Relaxed structures: P4/mmm Ba2Nb5O9(001) on F-43m BeTe(100)

2 cells of Ba2Nb5O9(001) on 2 of BeTe(100), with [1-10] along [001]; the film is strained by −4.2% and −4.2% in the plane and +3.0% along its normal. The learned potential PET-MAD placed the film on the substrate, for up to three pairs of terminations. DFT then relaxed up to 6 Å on each side of the interface, with the rest of the substrate held and the rest of the film rigid, and the same atoms of each slab alone.

The interface (4 Ba, 14 Be, 10 Nb, 18 O and 14 Te atoms), relaxed in r2SCAN+rVV10:
60
Lattice="3.9915 3.9915 0 -3.9915 3.9915 0 0 0 44.8" pbc="T T F"
Te -1.991 3.789 7.2
Te 1.998 4.192 7.203
Be -1.915 5.987 7.446
Be 0.003 0.01 8.665
Be 0.004 3.984 8.668
Te 0.015 1.995 10.124
Te -0.015 5.99 10.114
Be -1.996 1.996 11.521
Be 1.996 1.996 11.521
Te -1.996 3.992 12.932
Te 1.996 3.992 12.932
Be 0 0 14.343
Be 0 3.991 14.343
Te 0 1.996 15.754
Te 0 5.987 15.754
Be -1.996 1.996 17.166
Be 1.996 1.996 17.166
Te -1.996 3.992 18.577
Te 1.996 3.992 18.577
Be 0 3.991 19.98
Be 0 7.982 19.973
Te -0.001 1.988 21.377
Te -0.001 5.994 21.378
Be 1.995 1.995 22.773
Be 1.995 5.986 22.773
Te -2.056 3.991 24.199
Te 2.054 3.991 24.199
Be -0.001 3.99 25.439
O -0.002 3.99 26.951
Ba 1.994 1.994 27.117
Ba 1.994 5.986 27.117
O 3.99 3.991 27.269
O -0.005 2.002 29.184
O -1.984 3.993 29.186
O 1.98 3.987 29.186
Nb 3.99 3.99 29.193
O 0.001 5.979 29.183
Nb -0.002 3.99 29.267
O -0.002 3.99 31.23
O 3.989 3.99 31.258
Ba 1.994 1.994 31.372
Ba 1.994 5.986 31.372
O -0.002 1.994 33.345
O -1.998 3.99 33.344
O 1.994 3.99 33.344
O -0.002 5.985 33.345
Nb -0.001 3.99 33.423
Nb 3.99 3.99 33.423
O -1.996 5.985 35.365
O 1.996 5.985 35.365
Nb 0 1.987 35.531
Nb -1.996 3.989 35.532
Nb 1.996 3.989 35.532
Nb 0 5.979 35.531
Nb 0.002 0.004 37.531
Nb 0.002 3.995 37.531
O -0.003 1.997 37.639
O -1.997 3.991 37.635
O 1.995 3.991 37.635
O -0.003 5.988 37.639

The strained slab of P4/mmm Ba2Nb5O9(001) alone (4 Ba, 10 Nb and 18 O atoms), relaxed in r2SCAN+rVV10:
32
Lattice="3.9915 3.9915 0 -3.9915 3.9915 0 0 0 24" pbc="T T F"
Ba 1.995 1.996 6.733
Ba 1.995 5.987 6.733
O -0.004 3.991 6.806
O 3.989 3.99 6.806
O -0.003 1.995 8.789
O -1.998 3.992 8.789
Nb -0.003 3.991 8.809
O 1.993 3.991 8.789
Nb 3.989 3.991 8.809
O -0.002 5.987 8.79
O -0.003 3.991 10.838
O 3.989 3.991 10.838
Ba 1.993 1.995 10.976
Ba 1.993 5.987 10.976
O -0.003 1.995 12.944
O -1.999 3.991 12.943
O 1.992 3.991 12.943
O -0.003 5.987 12.944
Nb -0.002 3.991 13.022
Nb 3.989 3.991 13.022
O 1.995 1.994 14.964
O 1.995 5.986 14.964
Nb -0.001 1.988 15.13
Nb -1.997 3.99 15.131
Nb 1.995 3.99 15.131
Nb -0.001 5.98 15.13
Nb 0.001 0.005 17.13
Nb 0.001 3.997 17.13
O -0.004 1.998 17.238
O -1.998 3.992 17.234
O 1.994 3.992 17.234
O -0.004 5.989 17.238

The interface (4 Ba, 14 Be, 10 Nb, 18 O and 14 Te atoms), relaxed in r2SCAN+rVV10:
60
Lattice="3.9915 3.9915 0 -3.9915 3.9915 0 0 0 44.8" pbc="T T F"
Te -1.991 3.789 7.24
Te 1.998 4.192 7.242
Be -1.915 5.987 7.486
Be 0.003 0.01 8.705
Be 0.004 3.984 8.707
Te 0.015 1.995 10.163
Te -0.015 5.99 10.154
Be -1.996 1.996 11.561
Be 1.996 1.996 11.561
Te -1.996 3.992 12.972
Te 1.996 3.992 12.972
Be 0 0 14.383
Be 0 3.991 14.383
Te 0 1.996 15.794
Te 0 5.987 15.794
Be -1.996 1.996 17.205
Be 1.996 1.996 17.205
Te -1.996 3.992 18.617
Te 1.996 3.992 18.617
Be 0 0.001 20.021
Be 0 3.993 20.02
Te 0 1.997 21.425
Te 0 5.988 21.426
Be -1.996 1.997 22.831
Be 1.996 1.998 22.831
Te -2.083 3.993 24.221
Te 2.085 3.993 24.222
Be 0 3.993 25.36
O 0 3.992 26.904
O -1.995 1.997 27.141
O 1.995 1.997 27.141
O 0 0 27.21
Nb -2.062 3.993 27.173
Nb 2.063 3.993 27.173
Nb -0.001 3.992 29.139
Nb -1.995 1.997 29.216
Nb -1.995 5.986 29.216
O 0.001 2.006 29.339
Nb -3.99 3.992 29.298
O 0.001 5.979 29.341
Nb -1.987 3.992 31.322
O 0 3.992 31.329
Nb 1.988 3.992 31.322
O 0 0 31.438
O -1.995 1.996 31.398
O 1.996 1.996 31.398
Ba 0.001 1.996 33.37
Ba 0.001 5.988 33.37
O -1.996 3.991 33.505
O 1.995 3.991 33.505
O -3.99 3.99 35.548
Nb -1.995 3.99 35.523
O 0.002 3.99 35.548
Nb 1.997 3.99 35.523
O -1.995 5.986 35.548
O 1.996 5.986 35.548
Ba 0.006 1.995 37.539
Ba 0.006 5.986 37.539
O -1.998 3.988 37.568
O 1.994 3.988 37.568

The strained slab of P4/mmm Ba2Nb5O9(001) alone (4 Ba, 10 Nb and 18 O atoms), relaxed in r2SCAN+rVV10:
32
Lattice="3.9915 3.9915 0 -3.9915 3.9915 0 0 0 24" pbc="T T F"
O 0 3.992 6.787
O -1.994 5.986 6.787
O 1.994 5.986 6.787
O 0 7.981 6.787
Nb -1.995 3.991 6.878
Nb 1.997 3.991 6.878
Nb -1.995 1.996 8.875
Nb 0 3.991 8.874
Nb 3.991 3.991 8.875
Nb -1.995 5.987 8.874
O 0.001 1.995 9.026
O 0.001 5.986 9.025
Nb -1.996 3.99 10.994
Nb 1.996 3.99 10.994
O 0 3.991 11.06
O -1.995 5.986 11.06
O 1.996 5.986 11.06
O 0 7.982 11.06
Ba 0.001 1.995 13.036
Ba 0.001 5.986 13.036
O -1.997 3.989 13.171
O 1.994 3.989 13.171
Nb -1.995 3.988 15.19
O 0.001 3.989 15.214
Nb 1.996 3.988 15.19
O -1.996 5.984 15.214
O 1.996 5.984 15.214
O 0.001 7.98 15.214
Ba 0.005 1.993 17.206
O -1.998 3.986 17.234
O 1.993 3.986 17.234
Ba 0.005 5.985 17.206

The interface (4 Ba, 14 Be, 10 Nb, 18 O and 14 Te atoms), relaxed in r2SCAN+rVV10:
60
Lattice="3.9915 3.9915 0 -3.9915 3.9915 0 0 0 48" pbc="T T F"
Te -1.99 3.984 7.194
Be -3.439 3.992 8.952
Be -0.546 3.994 8.959
Te 0 1.996 10.204
Te 0.002 5.991 10.206
Be 1.996 2.022 11.629
Be 1.996 5.963 11.629
Te -1.996 3.992 13.032
Te 1.996 3.992 13.032
Be 0 0 14.443
Be 0 3.991 14.443
Te 0 1.996 15.854
Te 0 5.987 15.854
Be -1.996 1.996 17.265
Be 1.996 1.996 17.265
Te -1.996 3.992 18.677
Te 1.996 3.992 18.677
Be 0 0 20.088
Be 0 3.991 20.088
Te -0.001 1.996 21.514
Te 0 5.988 21.472
Be -1.965 5.989 22.898
Be 1.964 5.989 22.898
Te -1.998 3.994 24.323
Te 1.995 3.993 24.323
Be -0.002 0.637 25.479
Be -0.001 3.362 25.475
Te -0.005 2.004 27.369
Ba -2.002 5.763 30.249
Ba 1.986 5.763 30.247
O -0.009 3.859 30.437
O -0.009 7.692 30.428
O -0.009 1.778 32.346
O -2.005 3.773 32.394
Nb -0.009 3.779 32.393
O 1.987 3.772 32.394
Nb -0.009 7.758 32.392
O -0.009 5.77 32.455
O -0.009 3.756 34.432
O -0.009 7.785 34.43
Ba -2.003 5.77 34.55
Ba 1.985 5.77 34.55
O -0.009 1.778 36.539
O -2.005 3.774 36.538
O 1.986 3.774 36.538
O -0.009 5.77 36.539
Nb -0.009 3.774 36.618
Nb -0.009 7.766 36.618
O -2.003 5.769 38.56
O 1.989 5.769 38.56
Nb -0.007 1.771 38.726
Nb -2.003 3.773 38.726
Nb 1.988 3.773 38.726
Nb -0.007 5.763 38.726
Nb -0.005 3.78 40.726
Nb -0.005 7.771 40.726
O -0.011 1.781 40.834
O -2.004 3.775 40.829
O 1.988 3.775 40.829
O -0.011 5.772 40.834
